Relaxed point defects in Ge2CuGaP4 (I-4)

Each is one defect in a periodic cell, named by the atoms that it adds and removes. Nearby atoms may have rearranged, and its site needn't be the most stable one. Unless it was free, the lattice is the bulk crystal's, which may come from another functional.

One interstitial H atom (Cu6Ga6Ge12HP24, charge +1), loosely relaxed in r2SCAN+rVV10:
49
Lattice="2.6826 -8.0477 -5.3319 2.6826 8.0477 -5.3319 8.0477 -2.6826 5.3319" pbc="T T T"
Ge 5.365 -2.685 -8.022
Ge 5.296 2.749 -7.936
Cu 8.371 -0.276 -7.69
P 3.98 -4.05 -6.729
P 6.726 -1.342 -6.675
P 3.963 1.307 -6.703
Ga 5.451 -5.307 -5.39
Ge 2.697 -2.673 -5.337
Ge 8.067 -2.692 -5.314
Ga 5.361 0.016 -5.313
Ga 10.741 0.001 -5.306
Ge 8.032 2.699 -5.32
Ga 5.342 5.359 -5.338
P 3.834 -6.57 -4.147
P 4.045 3.974 -3.952
P 6.692 -3.968 -3.923
P 12.024 -3.981 -3.943
P 4.049 -1.377 -3.943
P 9.42 -1.377 -3.938
P 6.681 1.391 -3.941
H 4.475 -7.509 -3.332
Ge 8.077 -5.351 -2.664
Cu 5.366 -2.67 -2.67
Cu 10.733 -2.672 -2.668
Ge 2.678 0.006 -2.675
Ge 8.054 0.006 -2.665
Cu 5.363 2.687 -2.671
Cu 10.713 2.69 -2.671
Ge 8.036 5.342 -2.686
P 9.393 -9.352 -1.42
P 4.075 -3.974 -1.384
P 9.452 -3.982 -1.379
P 1.294 -1.379 -1.405
P 6.672 -1.373 -1.391
P 4.087 1.356 -1.394
P 9.433 1.377 -1.38
P 6.652 3.989 -1.384
P 6.705 -6.677 -1.34
Ge 10.634 5.306 -0.097
Ga 8.053 -2.678 0.001
Ge 5.39 -0.001 -0.016
Ge 10.714 0.001 0.002
Ga 8.036 2.675 -0.001
P 4.024 -1.329 1.336
P 9.351 -6.627 1.386
P 6.734 -4.065 1.381
P 9.356 -1.292 1.391
P 6.73 1.296 1.389
Cu 8.043 0.001 2.668

One interstitial H atom (Cu6Ga6Ge12HP24, charge -1), loosely relaxed in r2SCAN+rVV10:
49
Lattice="2.6826 -8.0477 -5.3319 2.6826 8.0477 -5.3319 8.0477 -2.6826 5.3319" pbc="T T T"
Ge 5.388 -2.742 -7.954
P 4.009 -4.112 -6.661
P 6.778 -1.323 -6.727
P 4.003 1.339 -6.72
Ga 5.389 0 -5.356
Ga 5.376 -5.398 -5.281
Ge 2.708 -2.68 -5.341
Ge 8.062 -2.688 -5.336
Ge 13.31 -2.809 -5.239
P 4.032 -6.769 -3.964
P 4.083 -1.374 -3.965
P 9.415 -1.348 -3.975
P 6.685 1.405 -3.968
P 4.057 4 -3.982
P 6.713 -3.983 -3.937
P 11.689 -4.29 -3.623
H 10.933 -5.24 -2.822
Cu 5.377 -8.035 -2.672
Ge 2.715 -5.36 -2.694
Ge 8.075 -5.358 -2.663
Cu 5.395 -2.672 -2.68
Ge 2.714 0.003 -2.677
Ge 8.053 0.02 -2.684
Cu 5.364 2.701 -2.697
Cu 10.655 -2.571 -2.599
P 9.464 -9.36 -1.38
P 6.676 -6.729 -1.39
P 4.083 -3.979 -1.4
P 6.673 -1.356 -1.385
P 1.32 -1.318 -1.393
P 4.081 1.394 -1.392
P 9.45 1.391 -1.413
P 6.657 4.007 -1.41
P 9.398 -3.962 -1.325
Ga 7.997 2.634 -0.057
Ga 8.088 -8.037 -0.03
Ge 5.382 -5.344 -0.017
Ga 2.679 -2.658 -0.045
Ga 8.024 -2.663 0.043
Ge 5.337 -0.01 -0.02
Ge 10.735 0.014 -0.019
P 9.377 -6.641 1.381
P 6.716 -4.05 1.41
P 3.985 -1.301 1.369
P 9.39 -1.283 1.385
P 6.701 1.258 1.361
Cu 8.078 -5.337 2.659
Ge 5.366 -2.642 2.679
Cu 8.062 0.004 2.662

One interstitial H atom (Cu6Ga6Ge12HP24, atomic moments summing to 0.4 μB), loosely relaxed in r2SCAN+rVV10:
49
Lattice="2.6826 -8.0477 -5.3319 2.6826 8.0477 -5.3319 8.0477 -2.6826 5.3319" pbc="T T T"
Ge 5.353 -2.687 -8.021
Ge 5.303 2.757 -7.925
Cu 8.348 -0.266 -7.693
P 3.98 -4.057 -6.716
P 6.719 -1.34 -6.68
P 3.961 1.314 -6.692
Ga 5.452 -5.314 -5.388
Ge 2.687 -2.689 -5.334
Ge 8.063 -2.684 -5.325
Ga 5.352 0.011 -5.316
Ga 10.725 0.001 -5.322
Ga 5.347 5.361 -5.332
P 3.797 -6.518 -4.187
P 4.041 3.972 -3.951
P 6.698 -3.978 -3.926
P 12.031 -3.976 -3.946
P 4.051 -1.389 -3.943
P 9.42 -1.376 -3.946
P 6.69 1.383 -3.945
H 4.488 -7.468 -3.369
Ge 8.068 -5.363 -2.666
Cu 5.371 -2.677 -2.669
Cu 10.735 -2.667 -2.669
Ge 2.687 -0.006 -2.671
Ge 8.058 -0.004 -2.658
Cu 5.371 2.687 -2.677
Cu 10.72 2.674 -2.668
P 9.404 -9.329 -1.402
P 4.07 -3.961 -1.368
P 9.446 -3.984 -1.385
P 1.318 -1.403 -1.41
P 6.679 -1.383 -1.382
P 4.099 1.354 -1.389
P 9.431 1.374 -1.372
P 6.659 4.004 -1.394
P 6.695 -6.685 -1.33
Ge 10.653 5.315 -0.114
Ge 5.364 -5.346 0.016
Ga 8.055 -2.688 0.001
Ge 5.374 -0.015 -0.018
Ge 10.702 -0.008 0.011
Ga 8.03 2.682 0.003
P 9.35 -6.645 1.382
P 6.745 -4.069 1.398
P 4.013 -1.324 1.354
P 9.347 -1.302 1.401
P 6.728 1.289 1.383
Ge 5.368 -2.681 2.648
Cu 8.047 0.008 2.666
